Relaxed surfaces of Sr3Mg16 (P63/mmc)

Miller indices refer to the conventional cell with roughly a = 10.4 Å, c = 10.8 Å. A slab's termination, or an adsorbate's site, needn't be the most stable one. Unless it was free, the lattice is the bulk crystal's, which may come from another functional.

A (10-11) slab (64 Mg and 12 Sr atoms), relaxed in r2SCAN with the first 28 atoms held:
76
Lattice="10.3789 0 0 5.1894 14.2176 0 0 0 28.9752" pbc="T T F"
Mg 10.379 7.498 12.468
Sr 7.33 9.556 12.693
Sr 13.428 9.556 12.693
Mg 2.595 5.694 13.07
Mg 7.784 5.694 13.07
Mg 5.189 12.803 13.07
Mg 10.379 12.803 13.07
Sr 2.141 1.832 13.447
Sr 8.238 1.832 13.447
Mg 5.189 3.89 13.671
Mg 10.379 4.845 14.311
Mg 10.379 10.189 14.664
Mg 5.189 0.719 14.811
Mg 7.878 12.678 14.832
Mg 12.88 12.678 14.832
Mg 8.845 7.441 15.285
Mg 11.913 7.441 15.285
Mg 5.189 11.007 15.472
Sr 5.189 7.212 15.565
Mg 5.189 14.162 15.76
Mg 2.689 4.554 16.076
Mg 7.69 4.554 16.076
Mg 5.189 2.853 16.552
Mg 10.379 2.853 16.552
Mg 7.784 9.962 16.552
Mg 12.974 9.962 16.552
Mg 2.689 1.152 17.028
Mg 7.69 1.152 17.028
Mg 10.379 5.912 7.881
Mg 10.379 1.975 8.074
Mg 2.483 4.122 8.125
Mg 7.896 4.122 8.125
Mg 6.741 13.135 8.359
Mg 14.016 13.135 8.359
Mg 5.189 2.624 8.486
Mg 5.189 5.661 8.697
Sr 10.379 13.002 8.706
Mg 10.379 8.493 9.34
Mg 7.885 10.314 9.276
Mg 12.873 10.314 9.276
Mg 2.663 1.422 9.626
Mg 7.716 1.422 9.626
Mg 5.189 8.612 9.559
Mg 2.519 6.895 9.94
Mg 7.86 6.895 9.94
Mg 5.189 11.454 10.353
Mg 10.379 0.396 10.704
Sr 10.379 4.238 10.747
Mg 3.677 3.987 10.9
Mg 6.702 3.987 10.9
Mg 10.379 10.576 11.298
Mg 7.879 12.932 11.325
Mg 12.878 12.932 11.325
Mg 5.189 1.238 11.489
Mg 5.189 6.571 11.779
Mg 10.379 5.725 17.386
Sr 10.379 12.618 17.536
Mg 10.379 8.868 17.69
Mg 6.753 12.476 17.774
Mg 14.005 12.476 17.774
Mg 2.725 7.192 18.257
Mg 7.654 7.192 18.257
Mg 5.189 9.732 18.332
Mg 5.189 5.102 18.37
Mg 10.379 0.866 18.824
Mg 5.189 1.631 19.32
Sr 2.214 3.8 19.618
Sr 8.165 3.8 19.618
Mg 7.818 14.162 20.026
Mg 12.939 14.162 20.026
Mg 10.379 7.045 20.103
Mg 5.189 7.407 20.184
Sr 8.124 10.149 20.365
Sr 12.633 10.149 20.365
Mg 5.189 12.416 20.373
Mg 10.379 13.052 21.052

A (10-11) slab (64 Mg and 12 Sr atoms), relaxed in r2SCAN with the first 28 atoms held:
76
Lattice="10.3789 0 0 5.1894 14.2176 0 0 0 28.689" pbc="T T F"
Mg 2.595 1.426 11.784
Mg 7.784 1.426 11.784
Mg 5.189 8.535 11.784
Mg 10.379 8.535 11.784
Mg 2.501 6.834 12.259
Mg 7.878 6.834 12.259
Mg 5.189 11.443 12.576
Sr 10.379 4.176 12.77
Mg 10.379 0.381 12.864
Mg 3.655 3.947 13.05
Mg 6.724 3.947 13.05
Mg 10.379 10.669 13.525
Mg 7.878 12.927 13.504
Mg 12.88 12.927 13.504
Mg 5.189 1.199 13.671
Mg 5.189 6.543 14.025
Mg 10.379 7.498 14.664
Sr 7.33 9.556 14.889
Sr 13.428 9.556 14.889
Mg 2.595 5.694 15.266
Mg 7.784 5.694 15.266
Mg 5.189 12.803 15.266
Mg 10.379 12.803 15.266
Sr 2.141 1.832 15.643
Sr 8.238 1.832 15.643
Mg 5.189 3.89 15.867
Mg 10.379 4.845 16.507
Mg 10.379 10.189 16.86
Mg 5.189 13.169 7.922
Sr 2.872 1.294 7.998
Sr 7.507 1.294 7.998
Mg 10.379 3.979 8.145
Mg 5.189 4.313 8.22
Mg 7.958 11.503 8.322
Mg 12.8 11.503 8.322
Sr 2.976 7.592 8.719
Sr 7.403 7.592 8.719
Mg 10.379 9.69 9.042
Mg 5.189 10.529 9.492
Mg 10.379 1.686 10.039
Mg 10.379 6.293 9.96
Mg 2.459 4.208 10.091
Mg 7.92 4.208 10.091
Mg 6.754 13.145 10.532
Mg 14.004 13.145 10.532
Mg 5.189 2.504 10.641
Sr 10.379 12.979 10.798
Mg 5.189 5.655 10.938
Mg 7.895 10.253 11.288
Mg 12.862 10.253 11.288
Mg 5.189 0.795 17.083
Mg 7.885 12.684 17.054
Mg 12.873 12.684 17.054
Mg 8.863 7.427 17.431
Mg 11.895 7.427 17.431
Sr 5.189 7.161 17.583
Mg 5.189 11 17.653
Mg 5.189 14.129 17.903
Mg 2.68 4.514 18.368
Mg 7.699 4.514 18.368
Mg 10.379 2.821 18.709
Mg 7.852 9.977 18.723
Mg 12.906 9.977 18.723
Mg 5.189 2.905 19.005
Mg 2.653 1.104 19.14
Mg 7.726 1.104 19.14
Mg 10.379 5.736 19.633
Sr 10.379 12.616 19.689
Mg 10.379 8.774 19.86
Mg 6.743 12.434 20.045
Mg 14.015 12.434 20.045
Mg 2.701 7.269 20.209
Mg 7.678 7.269 20.209
Mg 5.189 9.397 20.28
Mg 5.189 5.488 20.45
Mg 10.379 0.707 20.839

A (11-20) slab (64 Mg and 12 Sr atoms), relaxed in r2SCAN with the first 36 atoms held:
76
Lattice="11.0159 0 0 0 17.9767 0 0 0 24.2446" pbc="T T F"
Sr 8.262 7.228 9.841
Sr 2.754 10.749 9.841
Mg 6.525 1.444 10.201
Mg 9.999 1.444 10.201
Mg 1.017 16.533 10.201
Mg 4.491 16.533 10.201
Mg 0 4.494 10.295
Mg 5.508 4.494 10.295
Mg 0 13.483 10.295
Mg 5.508 13.483 10.295
Mg 1.017 7.544 10.389
Mg 4.491 7.544 10.389
Mg 6.525 10.432 10.389
Mg 9.999 10.432 10.389
Sr 2.754 1.76 10.749
Sr 8.262 16.216 10.749
Mg 8.262 3.882 11.355
Mg 2.754 14.095 11.355
Mg 0 0 12.889
Mg 5.508 0 12.889
Mg 8.262 1.224 12.889
Mg 5.635 2.996 12.889
Mg 10.889 2.996 12.889
Sr 2.754 5.468 12.889
Mg 6.525 6.101 12.889
Mg 9.999 6.101 12.889
Mg 0 8.988 12.889
Mg 2.754 8.988 12.889
Mg 5.508 8.988 12.889
Mg 8.262 8.988 12.889
Mg 1.017 11.876 12.889
Mg 4.491 11.876 12.889
Sr 8.262 12.509 12.889
Mg 0.127 14.981 12.889
Mg 5.381 14.981 12.889
Mg 2.754 16.752 12.889
Mg 0 0 7.615
Mg 5.508 0 7.615
Mg 0.189 5.942 7.638
Mg 5.319 5.942 7.638
Mg 5.697 12.035 7.638
Mg 10.827 12.035 7.638
Mg 2.754 0.203 7.73
Sr 8.262 3.427 7.696
Mg 2.754 7.753 7.665
Mg 8.262 10.223 7.665
Sr 2.754 14.55 7.696
Mg 8.262 17.773 7.73
Mg 0 8.988 7.803
Mg 5.508 8.988 7.803
Mg 1.021 2.86 7.857
Mg 4.487 2.86 7.857
Mg 6.529 15.116 7.857
Mg 9.995 15.116 7.857
Mg 2.754 5.087 9.154
Mg 8.262 12.89 9.154
Mg 8.262 3.892 14.508
Mg 2.754 14.085 14.508
Sr 2.754 1.809 15.114
Sr 8.262 16.168 15.114
Mg 0.948 7.612 15.349
Mg 4.56 7.612 15.349
Mg 6.456 10.365 15.349
Mg 10.068 10.365 15.349
Mg 6.513 1.429 15.495
Mg 10.011 1.429 15.495
Mg 0.059 4.551 15.496
Mg 5.449 4.551 15.496
Mg 5.567 13.425 15.496
Mg 10.957 13.425 15.496
Mg 1.005 16.548 15.495
Mg 4.503 16.548 15.495
Sr 8.262 7.243 15.919
Sr 2.754 10.733 15.919
Mg 2.754 5.411 16.471
Mg 8.262 12.566 16.471

A (0001) slab (32 Mg and 6 Sr atoms), relaxed in r2SCAN with the first 16 atoms held:
38
Lattice="10.3789 0 0 -5.1894 8.9884 0 0 0 24.6791" pbc="T T F"
Mg 5.189 2.996 10.327
Mg 0 0 10.454
Mg 5.189 0 10.454
Mg -2.595 4.494 10.454
Mg 2.595 4.494 10.454
Mg 0 5.992 10.581
Mg 0 2.888 11.471
Mg -2.689 7.544 11.471
Mg 2.689 7.544 11.471
Mg 0 0 13.208
Sr 3.049 1.76 13.208
Sr 7.33 1.76 13.208
Mg -1.534 5.106 13.208
Mg 1.534 5.106 13.208
Sr 5.189 5.468 13.208
Mg 0 7.764 13.208
Mg 0 0 7.564
Mg 5.189 1.221 7.674
Mg 3.652 3.884 7.674
Mg 6.727 3.884 7.674
Sr 0 3.48 7.884
Sr -2.176 7.249 7.884
Sr 2.176 7.249 7.884
Mg 2.519 1.454 9.473
Mg 7.86 1.454 9.473
Mg 5.189 6.079 9.473
Mg 0 2.873 15.016
Mg -2.701 7.552 15.016
Mg 2.701 7.552 15.016
Mg 0 5.992 15.781
Mg 5.189 0.049 15.919
Mg 2.637 4.47 15.919
Mg 7.742 4.47 15.919
Mg 0 0 16.177
Mg 5.189 2.996 16.169
Mg 2.529 1.46 16.628
Mg 7.85 1.46 16.628
Mg 5.189 6.068 16.628

A (10-12) slab (96 Mg and 18 Sr atoms), relaxed in r2SCAN with the first 45 atoms held:
114
Lattice="10.3789 0 0 0 21.0834 0 0 0 29.7689" pbc="T T F"
Sr 3.049 11.573 12.396
Sr 7.33 11.573 12.396
Mg 0 16.554 12.425
Mg 5.189 6.145 12.642
Mg 2.501 7.934 12.59
Mg 7.878 7.934 12.59
Mg 0 0.575 12.676
Mg 2.595 4.802 13.316
Mg 7.784 4.802 13.316
Mg 0 10.072 13.316
Mg 0 13.442 13.288
Mg 2.595 15.343 13.316
Mg 7.784 15.343 13.316
Mg 5.189 17.244 13.344
Mg 5.189 20.614 13.316
Mg 2.689 1.669 14.042
Mg 7.69 1.669 14.042
Mg 0 3.458 13.99
Mg 5.189 9.028 13.956
Mg 5.189 14.132 14.207
Sr 2.141 19.113 14.236
Sr 8.238 19.113 14.236
Mg 5.189 3.963 15.023
Sr 0 7.071 15.156
Mg 3.655 6.762 15.344
Mg 6.724 6.762 15.344
Mg 2.501 9.749 15.551
Mg 7.878 9.749 15.551
Mg 0 0.97 15.664
Mg 5.189 0.97 15.664
Mg 0 11.511 15.664
Mg 5.189 11.511 15.664
Mg 2.501 13.274 15.777
Mg 7.878 13.274 15.777
Mg 3.655 16.26 15.984
Mg 6.724 16.26 15.984
Sr 0 15.952 16.173
Mg 5.189 19.059 16.306
Sr 2.141 3.909 17.093
Sr 8.238 3.909 17.093
Mg 5.189 8.89 17.121
Mg 2.689 0.27 17.286
Mg 7.69 0.27 17.286
Mg 0 19.565 17.338
Mg 5.189 13.994 17.373
Mg 5.189 3.273 7.973
Mg 0 13.933 8.003
Sr 2.282 19.398 7.956
Sr 8.097 19.398 7.956
Mg 2.68 15.64 8.117
Mg 7.699 15.64 8.117
Mg 5.189 17.453 8.311
Mg 0 7.117 8.367
Mg 2.615 1.991 8.639
Mg 7.764 1.991 8.639
Mg 5.189 0.21 8.745
Mg 2.625 12.498 8.709
Mg 7.754 12.498 8.709
Mg 0 3.924 8.766
Mg 0 16.783 9.179
Mg 5.189 11.057 9.269
Mg 0 0.791 9.484
Mg 2.438 9.456 9.47
Mg 7.941 9.456 9.47
Sr 3.009 5.802 9.613
Sr 7.37 5.802 9.613
Mg 0 11.585 10.297
Sr 5.189 14.713 10.531
Mg 1.505 14.421 10.696
Mg 8.873 14.421 10.696
Mg 5.189 19.091 10.782
Mg 0 8.502 10.912
Mg 5.189 8.608 10.918
Mg 2.671 17.403 10.903
Mg 7.708 17.403 10.903
Mg 0 19.219 10.951
Mg 2.726 20.994 11.135
Mg 7.652 20.994 11.135
Mg 1.537 2.866 11.306
Mg 8.842 2.866 11.306
Sr 5.189 2.637 11.504
Mg 0 5.613 11.679
Mg 5.189 5.714 17.994
Mg 2.612 7.676 18.049
Mg 7.767 7.676 18.049
Mg 0 9.523 18.019
Mg 2.623 18.234 18.012
Mg 7.756 18.234 18.012
Mg 5.189 2.494 18.143
Mg 0 13.047 18.093
Mg 0 1.322 18.662
Mg 5.189 16.812 18.706
Mg 0 6.459 18.827
Mg 2.466 15.116 18.773
Mg 7.913 15.116 18.773
Sr 3.041 11.416 18.86
Sr 7.338 11.416 18.86
Mg 0 17.313 19.554
Sr 5.189 20.422 19.782
Mg 2.719 2.091 20.078
Mg 7.66 2.091 20.078
Mg 1.55 20.207 20.053
Mg 8.829 20.207 20.053
Mg 0 3.741 20.269
Mg 5.189 14.201 20.299
Mg 2.589 5.461 20.354
Mg 7.79 5.461 20.354
Mg 0 14.404 20.629
Mg 5.189 3.99 20.71
Mg 1.548 8.612 20.745
Mg 8.831 8.612 20.745
Mg 0 11.292 20.745
Sr 5.189 7.94 20.83
Mg 0 6.263 21.903

A (10-10) slab (64 Mg and 12 Sr atoms), relaxed in r2SCAN with the first 42 atoms held:
76
Lattice="10.3789 0 0 0 11.0159 0 0 0 33.3767" pbc="T T F"
Mg 2.595 0 12.194
Mg 7.784 0 12.194
Mg 2.595 5.508 12.194
Mg 7.784 5.508 12.194
Mg 1.534 2.754 12.806
Mg 8.845 2.754 12.806
Sr 5.189 2.754 13.168
Mg 0 0.127 13.692
Mg 0 5.381 13.692
Mg 5.189 6.525 13.801
Mg 5.189 9.999 13.801
Sr 2.141 8.262 14.928
Sr 8.238 8.262 14.928
Mg 2.689 1.017 15.244
Mg 7.69 1.017 15.244
Mg 2.689 4.491 15.244
Mg 7.69 4.491 15.244
Mg 0 2.754 15.464
Mg 0 0 16.688
Mg 5.189 0 16.688
Mg 5.189 2.754 16.688
Mg 0 5.508 16.688
Mg 5.189 5.508 16.688
Mg 5.189 8.262 16.688
Mg 0 8.262 17.913
Mg 2.689 6.525 18.132
Mg 7.69 6.525 18.132
Mg 2.689 9.999 18.132
Mg 7.69 9.999 18.132
Sr 2.141 2.754 18.449
Sr 8.238 2.754 18.449
Mg 5.189 1.017 19.576
Mg 5.189 4.491 19.576
Mg 0 5.635 19.684
Mg 0 10.889 19.684
Sr 5.189 8.262 20.209
Mg 1.534 8.262 20.57
Mg 8.845 8.262 20.57
Mg 2.595 0 21.183
Mg 7.784 0 21.183
Mg 2.595 5.508 21.183
Mg 7.784 5.508 21.183
Mg 0 0.402 7.85
Mg 0 5.106 7.85
Mg 0 8.262 7.889
Mg 5.189 8.262 8.859
Mg 2.411 6.574 9.177
Mg 7.967 6.574 9.177
Mg 2.411 9.95 9.177
Mg 7.967 9.95 9.177
Sr 2.815 2.754 9.343
Sr 7.564 2.754 9.343
Mg 5.189 5.59 10.485
Mg 5.189 10.934 10.485
Mg 0 0.959 10.736
Mg 0 4.549 10.736
Sr 0 8.262 11.4
Mg 3.665 8.262 11.556
Mg 6.713 8.262 11.556
Mg 3.664 2.754 21.804
Mg 6.715 2.754 21.804
Sr 0 2.754 22.013
Mg 5.189 0.12 22.671
Mg 5.189 5.388 22.671
Mg 0 6.383 22.81
Mg 0 10.141 22.81
Sr 2.994 8.262 23.966
Sr 7.385 8.262 23.966
Mg 2.49 1.062 24.183
Mg 7.889 1.062 24.183
Mg 2.49 4.446 24.183
Mg 7.889 4.446 24.183
Mg 5.189 2.754 24.566
Mg 0 2.754 25.271
Mg 5.189 5.731 25.564
Mg 5.189 10.793 25.564

A (11-21) slab (96 Mg and 18 Sr atoms), relaxed in r2SCAN with the first 42 atoms held:
114
Lattice="15.1351 0 0 4.4591 14.4633 0 0 0 29.0729" pbc="T T F"
Sr 16.122 9.712 11.984
Sr 12.113 4.565 12.395
Mg 10.022 7.398 12.395
Mg 5.411 13.644 12.395
Sr 6.013 2.251 12.805
Mg 5.562 5.9 13.05
Mg 9.571 10.654 13.135
Mg 15.295 13.085 13.22
Mg 2.455 6.637 13.354
Mg 8.375 13.63 13.514
Mg 2.23 1.646 13.568
Mg 9.797 1.646 13.568
Mg 15.678 4.125 13.622
Mg 4.459 8.877 13.568
Mg 12.027 8.877 13.568
Mg 6.464 11.118 13.783
Mg 8.758 4.67 13.917
Mg 14.482 7.101 14.002
Mg 18.491 11.854 14.087
Sr 13.581 1.041 14.331
Mg 3.507 4.11 14.742
Mg 14.031 10.357 14.742
Sr 11.94 13.189 14.742
Sr 7.931 8.042 15.153
Mg 11.286 6.536 15.397
Mg 17.01 8.967 15.482
Mg 5.884 13.72 15.567
Mg 11.074 3.349 15.701
Mg 6.238 4.605 15.916
Mg 13.806 4.605 15.916
Mg 4.367 6.947 15.861
Mg 8.468 11.836 15.916
Mg 16.036 11.836 15.916
Mg 8.11 2.263 15.97
Mg 16.538 5.86 16.13
Mg 10.602 0.243 16.349
Mg 11.052 9.953 16.264
Mg 1.191 2.673 16.434
Sr 4.545 1.167 16.678
Mg 8.97 5.099 17.089
Sr 4.996 10.484 17.089
Mg 18.04 13.316 17.089
Mg 1.21 1.408 7.723
Mg 12.535 7.699 7.798
Sr 8.55 13.377 7.83
Sr 17.641 10.887 8.195
Mg 12.988 0.225 8.57
Mg 9.682 0.764 8.569
Mg 3.835 2.631 8.616
Mg 1.572 4.645 8.654
Mg 7.55 7.288 8.73
Mg 15.567 7.682 8.707
Mg 6.311 10.169 8.749
Mg 12.203 12.776 8.811
Mg 13.879 10.179 8.933
Mg 11.644 3.049 8.951
Mg 13.658 5.207 8.996
Mg 6.53 1.209 9.327
Mg 5.185 13.223 9.272
Mg 10.501 6.002 9.45
Sr 10.136 9.699 9.628
Mg 6.047 4.29 9.706
Sr 4.061 7.255 10.01
Mg 15.136 12.705 9.97
Sr 15.055 2.187 10.679
Mg 8.981 3.046 10.668
Mg 3.251 0.63 10.791
Mg 13.041 7.819 10.923
Mg 7.533 11.882 10.964
Mg 11.485 1.05 11.196
Mg 15.594 5.975 11.216
Mg 4.593 10.761 11.216
Mg 10.272 13.152 11.171
Mg 7.927 5.825 11.269
Mg 17.812 13.118 11.268
Mg 13.013 14.428 11.39
Mg 3.084 4.003 11.49
Mg 7.096 8.807 11.653
Mg 12.797 11.245 11.731
Sr 14.011 8.134 17.546
Mg 13.552 11.793 17.748
Mg 13.1 2.052 17.811
Mg 3.684 4.548 17.917
Mg 10.438 12.54 18.079
Mg 0.587 0.409 18.182
Mg 11.956 5.04 18.244
Mg 2.631 7.618 18.228
Mg 10.252 7.557 18.207
Mg 8.046 0.276 18.267
Mg 8.517 10.041 18.288
Mg 10.057 2.546 18.539
Mg 16.727 10.583 18.59
Mg 6.998 3.226 18.759
Mg 7.356 13.009 18.782
Sr 6.357 6.85 19.114
Sr 15.48 4.486 19.458
Mg 11.462 9.993 19.471
Mg 2.602 1.685 19.821
Mg 4.178 12.5 19.941
Sr 15.827 13.875 19.917
Mg 5.453 0.446 20.099
Mg 9.478 5.189 20.219
Mg 3.73 9.367 20.501
Mg 6.554 10.443 20.534
Mg 14.256 10.465 20.511
Mg 4.729 3.592 20.638
Mg 12.254 12.77 20.615
Mg 14.46 1.186 20.721
Mg 12.172 3.269 20.675
Mg 16.01 8.07 20.668
Mg 3.272 6.21 20.851
Mg 9.049 8.49 20.906
Mg 9.33 11.744 20.876
Sr 12.437 7.054 21.3

A (11-22) slab (96 Mg and 18 Sr atoms), relaxed in r2SCAN with the first 42 atoms held:
114
Lattice="15.1351 0 0 0 17.9767 0 0 0 26.3642" pbc="T T F"
Mg 7.728 11.876 11.11
Mg 0.16 15.089 11.11
Sr 4.996 1.76 11.477
Sr 12.563 7.228 11.477
Mg 0.808 11.984 11.72
Mg 8.375 14.981 11.72
Mg 0.9 0 11.808
Mg 8.468 0 11.808
Mg 0.9 8.988 11.808
Mg 8.468 8.988 11.808
Mg 8.561 2.996 11.895
Mg 0.993 5.992 11.895
Sr 4.373 10.749 12.138
Sr 11.94 16.216 12.138
Mg 1.641 2.888 12.505
Mg 9.208 6.101 12.505
Mg 11.525 3.882 12.579
Mg 3.957 5.106 12.579
Mg 13.58 1.444 12.93
Mg 6.013 7.544 12.93
Mg 13.451 10.432 13.067
Mg 5.884 16.533 13.067
Mg 2.905 0 13.696
Mg 10.472 1.224 13.696
Mg 6.689 4.494 13.696
Mg 14.256 4.494 13.696
Mg 2.905 7.764 13.696
Mg 10.472 8.988 13.696
Sr 10.472 12.509 13.696
Mg 6.689 13.483 13.696
Mg 14.256 13.483 13.696
Sr 2.905 14.456 13.696
Mg 7.493 10.432 14.325
Mg 15.061 16.533 14.325
Mg 7.365 1.444 14.462
Mg 14.932 7.544 14.462
Mg 9.42 3.882 14.813
Mg 1.853 5.106 14.813
Mg 4.169 2.888 14.887
Mg 11.736 6.101 14.887
Sr 1.437 10.749 15.254
Sr 9.005 16.216 15.254
Mg 11.708 0.185 7.921
Mg 4.14 8.803 7.921
Sr 8.725 10.666 7.864
Sr 1.158 16.299 7.864
Mg 4.569 2.906 8.142
Mg 12.137 6.082 8.142
Mg 11.992 9.028 8.101
Mg 12.23 12.016 8.106
Mg 4.662 14.949 8.106
Mg 4.424 17.937 8.101
Sr 8.144 1.626 8.401
Sr 0.576 7.362 8.401
Mg 5.208 11.811 8.808
Mg 15.089 12.962 8.763
Mg 7.521 14.003 8.763
Mg 12.775 15.154 8.808
Mg 2.129 10.537 9.269
Mg 9.697 16.428 9.269
Mg 2.001 1.461 9.432
Mg 9.568 7.527 9.432
Mg 6.35 9.018 9.815
Mg 13.918 17.947 9.815
Sr 14.089 3.468 9.911
Mg 2.698 4.505 9.872
Mg 10.266 4.483 9.872
Sr 6.521 5.52 9.911
Mg 14.105 10.234 9.872
Mg 10.261 13.436 9.916
Mg 2.693 13.529 9.916
Mg 6.537 16.731 9.872
Mg 11.085 1.43 10.625
Mg 3.517 7.559 10.625
Mg 10.977 10.422 10.744
Mg 3.41 16.543 10.744
Mg 12.99 12.859 11.039
Mg 5.422 14.106 11.039
Mg 5.068 0 15.609
Mg 12.469 0.008 15.599
Mg 12.314 3.043 15.554
Mg 4.747 5.945 15.554
Mg 4.902 8.98 15.599
Mg 12.635 8.989 15.609
Mg 5.008 12.005 15.633
Mg 12.576 14.96 15.633
Sr 0.718 1.778 15.863
Sr 8.286 7.21 15.863
Mg 13.183 11.853 16.393
Mg 7.964 12.774 16.357
Mg 0.396 14.191 16.357
Mg 5.615 15.112 16.393
Mg 10.009 10.339 16.629
Mg 2.442 16.626 16.629
Mg 9.849 1.45 16.822
Mg 2.281 7.539 16.822
Sr 6.746 3.463 17.392
Sr 14.314 5.525 17.392
Mg 10.644 13.386 17.423
Mg 3.076 13.579 17.423
Mg 2.966 4.343 17.501
Mg 10.533 4.645 17.501
Mg 6.93 10.167 17.518
Mg 14.497 16.798 17.518
Mg 14.726 9.064 17.693
Mg 7.158 17.901 17.693
Mg 3.754 1.382 17.847
Mg 11.321 7.606 17.847
Mg 3.59 10.537 17.998
Mg 11.158 16.428 17.998
Mg 0.605 11.94 18.377
Mg 8.172 15.025 18.377
Mg 5.816 12.866 18.545
Mg 13.384 14.099 18.545

A (21-30) slab (96 Mg and 18 Sr atoms), relaxed in r2SCAN with the first 43 atoms held:
114
Lattice="11.0159 0 0 0 27.4599 0 0 0 25.6738" pbc="T T F"
Mg 2.754 24.339 10.89
Mg 5.635 3.923 11.097
Mg 10.889 3.923 11.097
Mg 1.017 17.724 11.179
Mg 4.491 17.724 11.179
Mg 8.262 2.183 11.432
Mg 0 0.981 11.663
Mg 5.508 0.981 11.663
Mg 0 14.711 11.663
Mg 5.508 14.711 11.663
Mg 2.754 27.238 11.895
Mg 6.525 11.698 12.148
Mg 9.999 11.698 12.148
Mg 0.127 25.498 12.23
Mg 5.381 25.498 12.23
Mg 8.262 5.083 12.437
Sr 2.754 12.112 12.626
Mg 1.017 8.862 12.694
Mg 4.491 8.862 12.694
Sr 8.262 23.071 12.697
Mg 8.262 14.31 12.821
Mg 1.017 22.45 12.816
Mg 4.491 22.45 12.816
Sr 8.262 8.655 13.291
Sr 2.754 3.114 13.433
Mg 0 5.884 13.362
Mg 5.508 5.884 13.362
Mg 0 19.614 13.362
Mg 2.754 19.614 13.362
Mg 5.508 19.614 13.362
Mg 8.262 19.614 13.362
Mg 6.525 16.778 13.908
Mg 9.999 16.778 13.908
Mg 2.754 24.919 13.904
Mg 6.525 2.907 14.031
Mg 9.999 2.907 14.031
Sr 2.754 16.157 14.027
Sr 8.262 27.117 14.098
Mg 2.754 6.686 14.288
Mg 5.635 13.73 14.495
Mg 10.889 13.73 14.495
Mg 1.017 0.071 14.576
Mg 4.491 0.071 14.576
Mg 5.77 21.52 7.722
Mg 10.753 21.52 7.722
Mg 8.262 19.788 7.969
Mg 0.224 4.851 8.345
Mg 5.284 4.851 8.345
Mg 2.754 17.399 8.45
Mg 0.008 18.613 8.364
Mg 5.5 18.613 8.364
Mg 6.499 1.889 8.845
Mg 10.025 1.889 8.845
Mg 0.188 15.61 8.774
Mg 5.319 15.61 8.774
Mg 8.262 22.695 8.984
Sr 2.754 2.296 9.179
Mg 8.262 4.5 9.315
Sr 8.262 13.155 9.305
Mg 1.008 26.539 9.384
Mg 4.499 26.539 9.384
Mg 1.007 12.641 9.566
Mg 4.501 12.641 9.566
Sr 8.262 26.273 9.838
Mg 0 9.767 9.896
Mg 5.508 9.767 9.896
Mg 2.754 10.067 9.941
Sr 2.754 20.796 9.899
Mg 8.262 9.603 10.016
Mg 5.544 23.533 9.957
Mg 10.98 23.533 9.957
Mg 2.754 15.074 10.427
Sr 2.754 6.469 10.549
Mg 6.549 6.943 10.497
Mg 9.974 6.943 10.497
Sr 8.262 17.281 10.615
Mg 6.525 20.537 10.675
Mg 9.999 20.537 10.675
Mg 8.262 12.013 14.824
Mg 5.539 10.731 15.011
Mg 10.985 10.731 15.011
Mg 2.754 9.585 15.236
Mg 0.055 24.434 15.201
Mg 5.453 24.434 15.201
Mg 6.522 21.468 15.509
Mg 10.002 21.468 15.509
Mg 0.102 7.776 15.795
Mg 5.406 7.776 15.795
Mg 8.262 14.921 15.922
Mg 0.926 18.73 16.035
Mg 4.582 18.73 16.035
Sr 2.754 21.881 16.001
Sr 8.262 5.311 16.082
Mg 1.067 4.813 16.155
Mg 4.441 4.813 16.155
Mg 8.262 24.035 16.275
Mg 8.262 1.807 16.715
Mg 2.754 2.275 16.744
Sr 8.262 18.451 16.696
Mg 0.012 1.978 16.841
Mg 5.496 1.978 16.841
Mg 0.055 15.767 16.759
Mg 5.453 15.767 16.759
Sr 2.754 13.087 16.885
Mg 6.584 26.623 17.05
Mg 9.939 26.623 17.05
Mg 6.492 12.696 17.339
Mg 10.032 12.696 17.339
Sr 2.754 26.282 17.341
Mg 2.754 7.316 17.369
Sr 8.262 9.559 17.437
Mg 2.754 16.826 17.551
Mg 1.085 10.034 17.796
Mg 4.423 10.034 17.796
